Relaxed structures: P-1 CaGe2O5(10-1) on P3221 SiO2(10-10)

2 cells of CaGe2O5(10-1) on 3 of SiO2(10-10), with [111] along [1-21-3]; the film is strained by +4.2% and −3.3% in the plane and −1.3% along its normal. The learned potential PET-MAD placed the film on the substrate, for up to three pairs of terminations. DFT then relaxed up to 6 Å on each side of the interface, with the rest of the substrate held and the rest of the film rigid, and the same atoms of each slab alone.

The strained slab of P-1 CaGe2O5(10-1) alone (16 Ca, 32 Ge and 80 O atoms), relaxed in r2SCAN+rVV10:
128
Lattice="4.874 5.3827 0 -9.748 5.3827 0 0 0 32" pbc="T T F"
O 1.302 1.711 7.059
O -3.572 4.403 7.058
O -1.039 2.87 7.248
O -5.912 5.561 7.248
O 1.136 6.905 7.407
O -3.738 9.596 7.407
Ge -2.735 3.012 7.708
Ge -7.609 5.703 7.708
Ge 0.615 3.035 8.063
O 2.597 3.838 8.121
Ge -4.259 5.727 8.063
O -2.277 6.529 8.121
Ge -0.486 6.478 8.215
Ge -5.359 9.17 8.215
O 0.104 4.84 8.758
O -4.77 7.531 8.758
O 4.395 5.23 9.237
O -0.479 7.921 9.237
O -2.645 3.012 9.486
O -7.519 5.703 9.486
O 0.526 2.394 9.704
O -4.348 5.085 9.704
Ca 2.207 5.678 9.759
Ca -2.666 8.37 9.759
Ge -4.218 3.334 10.48
Ge -9.092 6.025 10.48
Ca -0.961 3.646 10.957
Ca -5.835 6.337 10.957
O -0.98 1.116 11.309
O -5.854 3.808 11.309
O 1.039 7.096 11.264
O -3.835 9.787 11.264
O 1.148 4.526 11.673
O -3.726 7.218 11.673
O -1.182 5.879 11.785
O -6.056 8.571 11.785
O -3.233 4.169 11.937
O -8.107 6.86 11.937
Ge 2.035 3.167 12.342
Ge -2.839 5.858 12.343
Ge 0.465 6.153 12.695
Ge -4.409 8.845 12.695
Ge -1.118 1.055 13.049
Ge -5.992 3.746 13.049
O -0.723 2.735 13.497
O -5.597 5.426 13.497
O 2.1 6.396 13.585
O -2.774 9.087 13.585
O -0.228 7.756 13.676
O -5.102 10.447 13.676
O 1.892 3.171 14.09
O -2.982 5.862 14.09
O -0.068 5.189 14.161
O -4.942 7.88 14.161
Ca -3.031 3.26 14.409
Ca -7.906 5.952 14.409
Ge 0.252 3.56 14.977
Ge -4.622 6.252 14.977
Ca -1.34 6.551 15.547
Ca -6.214 9.242 15.547
O 0.572 1.932 15.794
O -4.302 4.623 15.794
O -1.389 3.949 15.864
O -6.263 6.64 15.864
O 0.73 7.438 16.277
O -4.144 10.13 16.277
O 3.276 6.104 16.369
O -1.598 8.795 16.369
O 1.227 4.384 16.457
O -3.647 7.075 16.457
Ge 1.619 6.064 16.905
Ge -3.254 8.755 16.905
Ge 0.037 0.968 17.259
Ge -4.837 3.659 17.259
Ge -1.546 3.944 17.613
Ge -6.42 6.635 17.613
O -3.202 3.902 18.149
O -1.151 5.624 18.061
O -8.076 6.593 18.149
O -6.025 8.315 18.061
O -0.656 2.57 18.241
O -5.53 5.262 18.241
O 4.378 5.386 18.725
O 1.464 6.059 18.654
O -0.496 8.077 18.725
O -3.41 8.751 18.654
Ca 1.415 3.458 18.973
Ca -3.459 6.149 18.973
Ge -0.176 6.449 19.542
Ge -5.05 9.141 19.542
Ca -1.748 1.368 20.103
Ca -6.622 4.059 20.103
O 3.065 4.03 20.434
O 0.208 4.844 20.385
O -1.809 6.721 20.434
O -4.666 7.535 20.385
O 0.41 2.294 20.834
O -4.464 4.985 20.834
O -1.942 3.561 20.964
O -6.816 6.252 20.964
O 0.793 7.322 21.002
O -4.081 10.013 21.002
Ge -3.616 3.587 21.463
Ge -8.49 6.278 21.463
Ge -0.291 3.863 21.83
Ge -5.165 6.554 21.83
Ge 2.939 4.127 22.18
Ge -1.935 6.819 22.18
O 3.292 5.876 22.353
O -1.582 8.567 22.353
O 1.311 4.194 22.787
O -3.563 6.885 22.787
O -1.069 5.435 22.874
O -5.943 8.127 22.874
O -3.808 3.593 23.209
O -8.682 6.285 23.209
O -0.736 2.863 23.291
O -5.61 5.555 23.291
Ca 0.989 6.496 23.61
Ca -3.885 9.188 23.61
Ge -0.851 1.095 23.948
Ge -5.725 3.786 23.948
Ca -2.119 3.944 24.56
Ca -6.993 6.635 24.56
O 4.335 4.941 24.698
O -0.539 7.633 24.698
O -2.168 1.756 24.952
O -7.042 4.448 24.952
